Relaxed structures: P-3m1 PtSe2(0001) on C2/m Ni3Sn4(100)

7 cells of PtSe2(0001) on 4 of Ni3Sn4(100), with [1-100] along [011]; the film is strained by +1.9% and −2.2% in the plane and +0.5% along its normal. The learned potential PET-MAD placed the film on the substrate, for up to three pairs of terminations. DFT then relaxed up to 6 Å on each side of the interface, with the rest of the substrate held and the rest of the film rigid, and the same atoms of each slab alone.

The interface (24 Ni, 21 Pt, 42 Se and 32 Sn atoms), relaxed in r2SCAN+rVV10:
119
Lattice="4.0406 5.2005 0 -8.0812 10.401 0 0 0 40.32" pbc="T T F"
Sn -2.023 5.794 7.259
Sn 2.018 5.794 7.259
Sn -6.063 10.994 7.259
Sn -2.023 10.994 7.259
Sn -0.004 3.583 8.194
Sn -4.044 8.783 8.194
Sn -0.004 8.783 8.194
Sn -4.044 13.984 8.194
Ni -0.004 1.033 8.977
Ni -4.044 6.234 8.977
Ni -0.004 6.234 8.977
Ni -4.044 11.434 8.977
Ni -2.021 4.712 9.71
Ni 2.02 4.712 9.71
Ni -6.061 9.912 9.71
Ni -2.021 9.912 9.71
Sn -2.023 7.347 10.157
Sn 2.018 7.347 10.157
Sn -6.064 12.547 10.157
Sn -2.023 12.547 10.157
Sn -0.001 4.986 11.326
Sn -4.042 10.187 11.326
Sn -0.001 10.187 11.326
Sn -4.042 15.387 11.326
Ni -2.021 3.622 12.203
Ni 2.019 3.622 12.203
Ni -6.062 8.822 12.203
Ni -2.021 8.822 12.203
Sn -4.038 7.411 13.045
Sn -0.012 2.23 13.062
Sn 0 7.423 13.081
Sn -4.037 12.646 13.055
Sn -2.019 5.104 14.201
Sn 1.989 5.136 14.213
Sn -6.059 10.347 14.181
Sn -2.007 10.33 14.19
Ni -6.049 7.796 14.749
Ni -6.053 13.007 14.744
Ni -2.025 7.752 14.752
Ni 2.008 7.758 14.8
Ni -0.005 1.07 15.421
Ni -4.064 6.25 15.442
Ni -4.016 11.466 15.415
Ni -0.019 6.224 15.52
Sn -0.03 8.805 16.137
Sn -4.007 8.902 16.096
Sn -4.032 14.111 16.137
Sn -0.012 3.646 16.21
Sn -2.071 6.4 17.088
Sn -5.942 11.831 17.062
Sn -2.091 11.888 17.12
Sn 1.971 6.574 17.213
Ni 0.108 0.324 17.811
Ni -0.175 10.545 17.842
Ni -0.008 5.289 18.141
Ni -4.047 10.474 18.073
Se -4.427 8.74 19.707
Se -3.937 12.324 19.748
Se 1.276 4.279 19.9
Se -0.838 10.116 19.922
Se -7.45 10.858 19.95
Se -2.082 2.735 20.022
Se -1.351 6.449 19.969
Pt -6.548 8.871 21.123
Pt -3.082 10.391 21.134
Pt -3.617 6.664 21.187
Pt -6.012 12.56 21.178
Pt 2.644 5.91 21.337
Pt -0.139 8.174 21.346
Pt -0.75 4.436 21.373
Se -5.204 10.57 22.439
Se -1.727 12.095 22.425
Se -2.345 8.422 22.489
Se -4.633 14.239 22.482
Se 0.003 2.4 22.603
Se -2.888 4.72 22.621
Se 0.549 6.155 22.683
Se 1.288 4.102 25.142
Se -1.598 6.331 25.142
Se 1.865 7.817 25.142
Se -4.484 8.56 25.142
Se -1.021 10.046 25.142
Se -7.37 10.789 25.142
Se -3.907 12.274 25.142
Pt -0.841 4.329 26.452
Pt 2.623 5.815 26.452
Pt -3.727 6.558 26.452
Pt -0.263 8.044 26.452
Pt -6.613 8.787 26.452
Pt -3.15 10.273 26.452
Pt -6.036 12.502 26.452
Se -0.085 2.328 27.759
Se -2.971 4.557 27.759
Se 0.492 6.043 27.759
Se -2.394 8.272 27.759
Se -5.28 10.501 27.759
Se -1.817 11.987 27.759
Se -4.703 14.215 27.759
Se 1.212 4 30.472
Se -1.674 6.229 30.472
Se 1.789 7.715 30.472
Se -4.56 8.458 30.472
Se -1.097 9.944 30.472
Se -7.447 10.687 30.472
Se -3.983 12.173 30.472
Pt -0.92 4.225 31.765
Pt 2.543 5.711 31.765
Pt -3.806 6.454 31.765
Pt -0.343 7.94 31.765
Pt -6.692 8.683 31.765
Pt -3.229 10.169 31.765
Pt -6.115 12.397 31.765
Se -0.165 2.222 33.08
Se -3.051 4.45 33.08
Se 0.412 5.936 33.08
Se -2.474 8.165 33.08
Se -5.36 10.394 33.08
Se -1.897 11.88 33.08
Se -4.783 14.108 33.08

The strained slab of P-3m1 PtSe2(0001) alone (21 Pt and 42 Se atoms), relaxed in r2SCAN+rVV10:
63
Lattice="4.0406 5.2005 0 -8.0812 10.401 0 0 0 26.88" pbc="T T F"
Se -2.099 2.712 6.817
Se 1.364 4.197 6.819
Se -1.522 6.426 6.819
Se -4.408 8.655 6.818
Se -0.944 10.141 6.818
Se -7.294 10.884 6.818
Se -3.83 12.37 6.819
Pt -0.768 4.422 8.13
Pt 2.696 5.908 8.131
Pt -3.653 6.651 8.13
Pt -0.19 8.137 8.131
Pt -6.54 8.88 8.13
Pt -3.076 10.366 8.13
Pt -5.963 12.595 8.131
Se -0.015 2.416 9.422
Se -2.901 4.645 9.423
Se 0.562 6.131 9.423
Se -2.324 8.36 9.423
Se -5.21 10.589 9.423
Se -1.746 12.075 9.422
Se -4.633 14.303 9.423
Se 1.282 4.086 12.125
Se -1.604 6.315 12.125
Se 1.859 7.801 12.125
Se -4.49 8.543 12.125
Se -1.027 10.029 12.125
Se -7.377 10.772 12.125
Se -3.913 12.258 12.125
Pt -0.847 4.313 13.435
Pt 2.616 5.799 13.435
Pt -3.733 6.542 13.435
Pt -0.27 8.028 13.435
Pt -6.619 8.771 13.435
Pt -3.156 10.256 13.435
Pt -6.042 12.485 13.435
Se -0.091 2.312 14.742
Se -2.977 4.541 14.742
Se 0.486 6.027 14.742
Se -2.4 8.255 14.742
Se -5.286 10.484 14.742
Se -1.823 11.97 14.742
Se -4.709 14.199 14.742
Se 1.205 3.984 17.455
Se -1.681 6.213 17.455
Se 1.782 7.699 17.455
Se -4.567 8.442 17.455
Se -1.104 9.928 17.455
Se -7.453 10.67 17.455
Se -3.99 12.156 17.455
Pt -0.927 4.209 18.747
Pt 2.537 5.695 18.747
Pt -3.813 6.438 18.747
Pt -0.349 7.923 18.747
Pt -6.699 8.666 18.747
Pt -3.235 10.152 18.747
Pt -6.122 12.381 18.747
Se -0.172 2.205 20.062
Se -3.058 4.434 20.062
Se 0.405 5.92 20.062
Se -2.481 8.149 20.062
Se -5.367 10.377 20.062
Se -1.903 11.863 20.062
Se -4.79 14.092 20.062

The interface (24 Ni, 21 Pt, 42 Se and 32 Sn atoms), relaxed in r2SCAN+rVV10:
119
Lattice="4.0406 5.2005 0 -8.0812 10.401 0 0 0 40.32" pbc="T T F"
Sn -0.003 3.753 7.213
Sn -4.043 8.953 7.213
Sn -0.003 8.953 7.213
Sn -4.043 14.154 7.213
Ni 0 1.063 7.997
Ni -4.041 6.263 7.997
Ni 0 6.264 7.997
Ni -4.041 11.464 7.997
Ni -2.022 4.776 8.669
Ni 2.018 4.776 8.669
Ni -6.063 9.976 8.669
Ni -2.022 9.976 8.669
Sn -2.022 7.406 8.965
Sn 2.018 7.406 8.965
Sn -6.063 12.607 8.965
Sn -2.022 12.607 8.965
Sn -0.001 4.99 10.284
Sn -4.041 10.19 10.284
Sn -0.001 10.19 10.284
Sn -4.041 15.391 10.284
Ni -2.02 3.611 11.117
Ni 2.02 3.611 11.117
Ni -6.061 8.811 11.117
Ni -2.02 8.811 11.117
Sn 0 2.22 11.925
Sn -4.041 7.42 11.925
Sn 0 7.421 11.925
Sn -4.041 12.621 11.925
Sn -2.053 5.139 13.125
Sn 1.989 5.179 13.102
Sn -1.998 10.329 13.132
Sn -6.039 10.383 13.083
Ni 2.01 2.586 13.635
Ni -2.027 7.692 13.619
Ni 1.999 7.757 13.625
Ni -1.997 12.916 13.598
Ni 0.007 1.11 14.385
Ni -4.018 11.462 14.401
Ni -4.057 6.217 14.49
Ni -0.044 6.272 14.482
Sn -4.033 8.812 14.843
Sn -3.999 14.045 14.811
Sn -0.035 3.708 14.965
Sn -0.028 8.839 14.986
Sn 1.985 6.529 16.04
Sn -6.046 11.784 16.062
Sn -2.079 6.428 16.166
Sn -1.974 11.751 16.175
Ni -4.058 10.361 16.733
Ni -4.041 15.584 16.696
Ni 0.019 5.185 17.151
Ni -0.005 10.129 17.185
Sn 2.126 3.818 17.539
Sn -2.214 8.911 17.529
Sn -1.858 3.635 17.65
Sn -6.11 9.104 17.613
Se -0.224 5.886 19.566
Se 0.214 9.817 19.616
Se -0.752 2.214 19.823
Se -3.218 8.272 19.962
Se 2.667 3.696 20.144
Se -6.085 10.421 20.146
Se -2.659 11.964 20.053
Pt -2.394 6.205 21.028
Pt 1.058 7.677 20.969
Pt 0.449 3.977 21.177
Pt -1.844 9.93 21.251
Pt -0.126 0.267 21.413
Pt -5.335 8.415 21.41
Pt -4.716 12.113 21.472
Se -1.734 4.211 22.33
Se -0.995 7.862 22.347
Se 1.676 5.781 22.468
Se -4.454 6.358 22.497
Se 1.152 2.032 22.65
Se -3.952 10.092 22.71
Se -3.398 13.843 22.779
Se -0.941 2.154 25.2
Se 2.522 3.64 25.2
Se -0.364 5.869 25.2
Se -3.25 8.098 25.2
Se 0.213 9.584 25.2
Se -6.136 10.327 25.2
Se -2.673 11.813 25.2
Pt 0.393 3.867 26.509
Pt 3.856 5.353 26.509
Pt -2.493 6.096 26.509
Pt 0.97 7.582 26.509
Pt -5.379 8.325 26.509
Pt -1.916 9.811 26.509
Pt -4.802 12.04 26.509
Se 1.149 1.866 27.816
Se -1.737 4.095 27.816
Se 1.726 5.581 27.816
Se -4.623 6.324 27.816
Se -1.16 7.81 27.816
Se -4.046 10.039 27.816
Se -3.469 13.753 27.816
Se -1.018 2.053 30.529
Se 2.446 3.539 30.529
Se -0.441 5.767 30.529
Se -3.327 7.996 30.529
Se 0.137 9.482 30.529
Se -6.213 10.225 30.529
Se -2.749 11.711 30.529
Pt 0.314 3.763 31.822
Pt 3.777 5.249 31.822
Pt -2.572 5.992 31.822
Pt 0.891 7.478 31.822
Pt -5.459 8.221 31.822
Pt -1.995 9.707 31.822
Pt -4.881 11.935 31.822
Se 1.069 1.76 33.137
Se -1.818 3.989 33.137
Se 1.646 5.474 33.137
Se -4.704 6.217 33.137
Se -1.24 7.703 33.137
Se -4.126 9.932 33.137
Se -3.549 13.647 33.137

The interface (24 Ni, 21 Pt, 42 Se and 32 Sn atoms), relaxed in r2SCAN+rVV10:
119
Lattice="4.0406 5.2005 0 -8.0812 10.401 0 0 0 40.32" pbc="T T F"
Sn -2.022 3.26 7.123
Sn 2.019 3.26 7.123
Sn -6.062 8.461 7.123
Sn -2.022 8.461 7.123
Ni -0.002 2.052 8.04
Ni -4.043 7.253 8.04
Ni -0.002 7.253 8.04
Ni -4.043 12.453 8.04
Sn -2.021 5.788 8.705
Sn 2.02 5.788 8.705
Sn -6.061 10.989 8.705
Sn -2.021 10.989 8.705
Sn -0.001 3.597 9.92
Sn -4.042 8.798 9.92
Sn -0.001 8.798 9.92
Sn -4.042 13.998 9.92
Ni -0.002 0.982 10.465
Ni -4.043 6.183 10.465
Ni -0.002 6.183 10.465
Ni -4.043 11.383 10.465
Ni -2.021 4.711 11.234
Ni 2.02 4.711 11.234
Ni -6.062 9.911 11.234
Ni -2.021 9.911 11.234
Sn -2.023 7.305 11.748
Sn 2.017 7.305 11.748
Sn -6.064 12.505 11.748
Sn -2.023 12.505 11.748
Sn -0.003 5.019 12.92
Sn -4.037 10.22 12.917
Sn 0.005 10.2 12.908
Sn -4.05 15.399 12.907
Ni -2.003 3.639 13.781
Ni 1.998 3.629 13.782
Ni -6.054 8.826 13.769
Ni -2.02 8.829 13.769
Sn -0.015 2.189 14.542
Sn -4.029 7.406 14.521
Sn 0.011 7.416 14.544
Sn -4.038 12.617 14.547
Sn -1.928 5.096 15.938
Sn 1.929 5.12 15.915
Sn -6.042 10.305 15.861
Sn -2.029 10.287 15.884
Ni -6.068 12.894 16.149
Ni -1.994 7.675 16.163
Ni 2.013 7.686 16.174
Ni -2.011 12.903 16.176
Ni -4.018 6.21 16.816
Ni -0.017 0.929 16.866
Ni -4.034 11.4 16.947
Ni -0.012 6.074 17.442
Sn 0.017 8.707 17.447
Sn -4.036 8.707 17.522
Sn -4.077 13.933 17.497
Sn 0.036 3.416 17.561
Se -0.113 6.009 19.854
Se -0.622 2.262 19.988
Se 2.77 3.742 20.036
Se 0.434 9.703 20.011
Se -5.895 10.418 20.027
Se -2.489 11.904 20.026
Se -3.065 8.241 20.075
Pt -1.43 4.262 21.259
Pt 2.003 5.758 21.288
Pt -4.384 6.502 21.347
Pt -0.862 7.996 21.311
Pt 1.447 2.019 21.358
Pt -3.79 10.218 21.404
Pt -3.202 13.924 21.37
Se 0.072 0.334 22.647
Se 0.654 4.053 22.601
Se -2.178 6.268 22.58
Se 1.274 7.761 22.588
Se -5.126 8.487 22.678
Se -1.633 9.985 22.667
Se -4.535 12.217 22.689
Se -0.631 2.378 25.272
Se 2.832 3.864 25.272
Se -3.517 4.607 25.272
Se -0.054 6.093 25.272
Se -2.94 8.322 25.272
Se -5.826 10.55 25.272
Se -2.363 12.036 25.272
Pt 1.498 2.151 26.581
Pt -1.388 4.38 26.581
Pt 2.075 5.866 26.581
Pt -4.274 6.609 26.581
Pt -0.811 8.095 26.581
Pt -3.697 10.323 26.581
Pt -3.12 14.038 26.581
Se 0.165 0.438 27.888
Se 0.742 4.152 27.888
Se -2.144 6.381 27.888
Se 1.319 7.867 27.888
Se -5.03 8.61 27.888
Se -1.567 10.096 27.888
Se -4.453 12.324 27.888
Se -0.555 2.48 30.601
Se 2.909 3.966 30.601
Se -3.441 4.709 30.601
Se 0.023 6.195 30.601
Se -2.863 8.424 30.601
Se -5.75 10.652 30.601
Se -2.286 12.138 30.601
Pt 1.577 2.255 31.894
Pt -1.309 4.484 31.894
Pt 2.154 5.97 31.894
Pt -4.195 6.713 31.894
Pt -0.732 8.199 31.894
Pt -3.618 10.428 31.894
Pt -3.041 14.142 31.894
Se 0.245 0.544 33.209
Se 0.822 4.259 33.209
Se -2.064 6.488 33.209
Se 1.4 7.974 33.209
Se -4.95 8.716 33.209
Se -1.487 10.202 33.209
Se -4.373 12.431 33.209
